Relaxed point defects in Ru2Si3 (Pbcn)

Each is one defect in a periodic cell, named by the atoms that it adds and removes. Nearby atoms may have rearranged, and its site needn't be the most stable one. Unless it was free, the lattice is the bulk crystal's, which may come from another functional.

One interstitial Si atom (Ru32Si49, charge +2), loosely relaxed in r2SCAN:
81
Lattice="0 8.9462 -5.5363 0 8.9462 5.5363 11.0841 0 0" pbc="T T T"
Si 1.977 8.329 -5.107
Ru 5.607 9.66 -4.201
Ru 2.821 10.409 -4.164
Ru 0.081 9.393 -4.109
Ru 8.442 10.645 -4.074
Si 3.98 8.167 -3.412
Si 9.188 8.343 -3.307
Si 1.193 12.016 -3.261
Si 0.837 7.166 -3.184
Si 6.368 6.348 -2.49
Si 4.799 11.06 -2.546
Si 3.59 13.875 -2.459
Si 10.26 10.754 -2.36
Si 3.561 5.06 -2.266
Si 9.593 5.341 -2.197
Si 1.984 9.534 -2.205
Si 7.238 9.692 -2.22
Si 9.679 14.335 -2.183
Ru 2.902 2.793 -1.477
Ru 2.77 7.351 -1.46
Ru 5.611 4.116 -1.429
Ru 5.559 8.307 -1.444
Ru 0.027 8.508 -1.363
Ru 2.805 11.745 -1.41
Ru 5.577 13.017 -1.413
Ru 8.359 2.846 -1.321
Ru 0.116 3.848 -1.342
Ru 8.366 7.308 -1.323
Ru 8.307 11.723 -1.297
Ru 0.018 12.72 -1.31
Si 0.938 6.051 -0.738
Si 1.631 14.235 -0.616
Si 7.554 5.09 -0.509
Si 3.961 9.707 -0.477
Si 7.565 13.956 -0.475
Si 0.864 1.769 -0.419
Si 4.709 6.296 -0.398
Si 9.122 9.496 -0.417
Si 4.733 15.231 -0.357
Si 0.822 10.825 -0.201
Si 10.307 15.967 0.218
Si 6.57 2.608 0.264
Si 1.971 4.077 0.35
Si 6.398 11.523 0.288
Si 4.283 3.168 0.495
Si 10.199 7.197 0.455
Si 3.603 12.866 0.493
Si 9.552 3.687 0.609
Si 6.872 7.834 0.569
Si 2.068 8.392 0.589
Si 9.617 12.549 0.605
Si 6.956 16.865 0.568
Ru 2.811 6.186 1.245
Ru 5.589 4.938 1.325
Ru 2.741 10.675 1.321
Ru 2.842 15.105 1.309
Ru 0.043 5.215 1.358
Ru 0.019 9.293 1.412
Ru 5.575 9.592 1.378
Ru 5.589 13.791 1.356
Ru 0.039 14.126 1.396
Ru 8.311 15.1 1.449
Ru 8.31 6.12 1.46
Ru 8.407 10.66 1.487
Si 4.36 7.724 2.141
Si 1.595 12.615 2.193
Si 7.481 3.887 2.322
Si 9.039 8.438 2.309
Si 7.549 12.853 2.265
Si 4.78 11.58 2.398
Si 0.881 7.099 2.49
Si 6.423 6.266 3.128
Si 10.33 10.84 3.079
Si 2.065 9.489 3.204
Si 7.003 9.942 3.346
Ru 2.792 7.276 4.047
Ru 5.604 8.249 4.138
Ru 8.403 7.257 4.225
Ru 0.055 8.597 4.178
Si 3.938 9.643 4.9
Si 9.122 9.503 5.052

One interstitial Si atom (Ru32Si49, charge +4), relaxed in r2SCAN:
81
Lattice="0 8.9462 -5.5363 0 8.9462 5.5363 11.0841 0 0" pbc="T T T"
Si 1.959 8.398 -5.044
Si 7.088 8.101 -4.906
Ru 5.541 9.713 -4.155
Ru 2.774 10.694 -4.236
Ru 0.073 9.514 -4.099
Ru 8.372 10.665 -4.085
Si 4.191 7.962 -3.401
Si 9.238 8.366 -3.301
Si 1.026 11.995 -3.269
Si 0.81 7.214 -3.18
Si 6.403 6.374 -2.451
Si 3.566 5.052 -2.255
Si 2.009 9.583 -2.282
Si 10.198 10.775 -2.317
Si 4.85 10.969 -2.346
Si 9.592 5.381 -2.183
Si 7.294 9.713 -2.191
Si 9.442 14.161 -2.196
Ru 2.766 7.435 -1.463
Ru 2.895 2.798 -1.417
Ru 5.619 4.099 -1.375
Ru 5.554 8.387 -1.443
Ru 0.033 8.566 -1.363
Ru 2.804 11.794 -1.435
Ru 5.563 13.064 -1.382
Ru 8.386 2.877 -1.33
Ru 0.131 3.912 -1.327
Ru 8.363 7.355 -1.309
Ru 8.3 11.826 -1.31
Ru 0.012 12.791 -1.329
Si 0.984 6.074 -0.715
Si 1.675 14.251 -0.615
Si 7.554 5.083 -0.461
Si 0.848 1.834 -0.44
Si 6.469 1.914 -0.415
Si 4.661 6.328 -0.43
Si 9.109 9.513 -0.385
Si 3.897 9.679 -0.435
Si 7.519 14.006 -0.397
Si 4.736 15.279 -0.34
Si 0.841 10.867 -0.239
Si 10.323 15.842 0.06
Si 6.391 11.554 0.311
Si 2.147 4.11 0.414
Si 10.219 7.183 0.417
Si 3.624 12.876 0.51
Si 9.517 3.696 0.629
Si 6.687 7.65 0.596
Si 2.05 8.416 0.626
Si 9.653 12.582 0.611
Si 4.647 3.117 0.669
Ru 2.802 6.241 1.272
Ru 2.749 10.728 1.336
Ru 2.844 15.134 1.326
Ru 0.079 5.138 1.394
Ru 5.587 5.196 1.386
Ru 0.043 9.354 1.406
Ru 5.589 9.598 1.38
Ru 5.585 13.842 1.393
Ru 0.051 14.165 1.408
Ru 8.338 6.15 1.469
Ru 8.439 10.726 1.464
Ru 8.317 15.168 1.466
Si 7.31 3.805 2.23
Si 4.441 7.687 2.17
Si 1.588 12.634 2.228
Si 9.174 8.395 2.279
Si 7.558 12.893 2.272
Si 0.877 7.062 2.543
Si 4.798 11.564 2.45
Si 10.346 10.93 3.045
Si 3.595 4.965 3.065
Si 6.439 6.33 3.229
Si 2.031 9.521 3.181
Si 7.256 9.642 3.161
Ru 2.813 7.347 4.091
Ru 8.383 7.343 4.227
Ru 5.62 8.378 4.22
Ru 0.06 8.61 4.186
Si 3.844 9.64 4.935
Si 9.215 9.583 5.093

One interstitial Si atom (Ru32Si49), loosely relaxed in r2SCAN:
81
Lattice="0 8.9462 -5.5363 0 8.9462 5.5363 11.0841 0 0" pbc="T T T"
Si 2.01 8.365 -5.086
Ru 2.714 10.597 -4.295
Ru 11.08 9.299 -4.171
Ru 5.554 9.597 -4.182
Ru 8.373 10.607 -4.078
Si 4.152 7.914 -3.398
Si 9.077 8.389 -3.266
Si 1.16 12.368 -3.328
Si 4.713 11.573 -3.158
Si 0.844 7.115 -3.101
Si 6.371 6.294 -2.447
Si 2.099 9.472 -2.371
Si 10.238 10.764 -2.39
Si 3.553 13.999 -2.401
Si 3.69 5.11 -2.269
Si 9.653 5.39 -2.157
Si 6.933 9.938 -2.203
Ru 2.817 11.851 -1.661
Ru 0.025 3.729 -1.485
Ru 2.752 7.264 -1.511
Ru 2.849 2.83 -1.439
Ru 5.603 4.093 -1.413
Ru 5.543 8.262 -1.401
Ru 0.025 8.618 -1.411
Ru 5.525 13.044 -1.436
Ru 8.295 2.763 -1.315
Ru 8.374 7.253 -1.344
Ru 8.225 11.718 -1.307
Ru 11.017 12.606 -1.076
Si 1.575 5.305 -0.651
Si 1.586 14.161 -0.652
Si 4.159 1.001 -0.599
Si 3.99 9.886 -0.598
Si 7.408 14.095 -0.594
Si 7.584 5.007 -0.501
Si 9.064 9.49 -0.508
Si 1.083 10.613 -0.483
Si 4.702 15.215 -0.408
Si 0.851 1.857 -0.313
Si 4.752 6.357 -0.28
Si 6.396 2.623 0.321
Si 10.281 7.135 0.252
Si 6.353 11.575 0.291
Si 10.29 16.029 0.323
Si 3.582 12.711 0.396
Si 3.485 3.922 0.542
Si 6.982 7.969 0.54
Si 2 8.359 0.459
Si 9.207 12.934 0.491
Si 6.999 16.918 0.544
Si 9.688 3.503 0.554
Ru 0.036 5.199 1.155
Ru 2.85 6.215 1.247
Ru 5.566 4.812 1.342
Si 11.024 11.672 1.253
Ru 5.525 13.781 1.345
Ru 2.805 15.021 1.288
Ru 8.295 6.129 1.429
Ru 0.009 9.284 1.398
Ru 5.57 9.636 1.362
Ru 2.728 10.493 1.418
Ru 8.423 10.666 1.449
Ru 0.014 14.095 1.418
Ru 8.279 15.045 1.44
Si 3.951 8.173 2.193
Si 9.085 8.346 2.228
Si 1.848 12.784 2.21
Si 7.586 3.914 2.276
Si 7.46 12.823 2.339
Si 0.831 7.043 2.412
Si 4.727 11.555 2.455
Si 6.36 6.368 2.968
Si 9.905 5.431 3.269
Si 7.075 9.807 3.304
Si 10.236 10.63 3.267
Si 2.026 9.481 3.351
Ru 2.707 7.206 4.063
Ru 5.547 8.255 4.122
Ru 0.012 8.536 4.146
Ru 8.38 7.267 4.193
Si 9.077 9.434 5.104

One interstitial Si atom (Ru32Si49, charge +1, atomic moments summing to 0.9 μB), loosely relaxed in r2SCAN:
81
Lattice="0 8.9462 -5.5363 0 8.9462 5.5363 11.0841 0 0" pbc="T T T"
Si 2.017 8.379 -5.083
Ru 2.718 10.605 -4.256
Ru 0.001 9.299 -4.172
Ru 5.549 9.596 -4.175
Ru 8.375 10.607 -4.08
Si 4.142 7.926 -3.387
Si 9.07 8.388 -3.271
Si 1.182 12.37 -3.298
Si 0.842 7.118 -3.104
Si 4.707 11.564 -3.129
Si 6.384 6.29 -2.444
Si 2.07 9.438 -2.364
Si 10.221 10.78 -2.409
Si 3.511 13.966 -2.351
Si 3.697 5.106 -2.274
Si 9.649 5.393 -2.154
Si 6.944 9.928 -2.206
Ru 0.032 3.726 -1.501
Ru 2.748 7.25 -1.504
Ru 2.801 11.756 -1.53
Ru 2.856 2.831 -1.447
Ru 5.601 4.089 -1.405
Ru 5.553 8.253 -1.401
Ru 11.078 8.604 -1.421
Ru 5.503 13.043 -1.409
Ru 8.3 2.762 -1.31
Ru 8.372 7.253 -1.343
Ru 8.219 11.721 -1.307
Ru 11.015 12.625 -1.09
Si 1.564 5.309 -0.657
Si 4.135 0.98 -0.596
Si 4.095 9.893 -0.601
Si 7.411 14.093 -0.597
Si 1.472 14.283 -0.636
Si 7.59 5 -0.496
Si 9.04 9.491 -0.515
Si 0.952 10.597 -0.518
Si 4.704 15.227 -0.399
Si 0.871 1.841 -0.336
Si 4.756 6.329 -0.289
Si 10.277 7.116 0.244
Si 6.391 2.618 0.328
Si 6.364 11.58 0.308
Si 10.279 16.047 0.321
Si 3.606 12.801 0.401
Si 3.499 3.909 0.537
Si 6.983 7.948 0.548
Si 2.025 8.357 0.453
Si 9.203 12.936 0.492
Si 6.984 16.904 0.546
Si 9.714 3.48 0.552
Ru 0.044 5.192 1.153
Ru 2.852 6.183 1.257
Ru 2.723 10.584 1.285
Si 11.014 11.686 1.285
Ru 2.808 15.032 1.285
Ru 5.564 4.803 1.358
Ru 8.298 6.126 1.433
Ru 0.029 9.284 1.377
Ru 5.58 9.624 1.363
Ru 5.539 13.787 1.359
Ru 0.013 14.106 1.414
Ru 8.28 15.048 1.433
Ru 8.435 10.672 1.451
Si 4.033 8.083 2.179
Si 9.092 8.35 2.221
Si 1.836 12.817 2.221
Si 7.597 3.912 2.266
Si 7.474 12.825 2.344
Si 0.836 7.056 2.388
Si 4.732 11.548 2.453
Si 6.364 6.358 2.977
Si 9.908 5.454 3.262
Si 2.034 9.501 3.261
Si 7.093 9.8 3.309
Si 10.232 10.621 3.27
Ru 2.711 7.237 4.057
Ru 5.548 8.254 4.119
Ru 0.023 8.542 4.132
Ru 8.381 7.273 4.189
Si 9.075 9.431 5.104
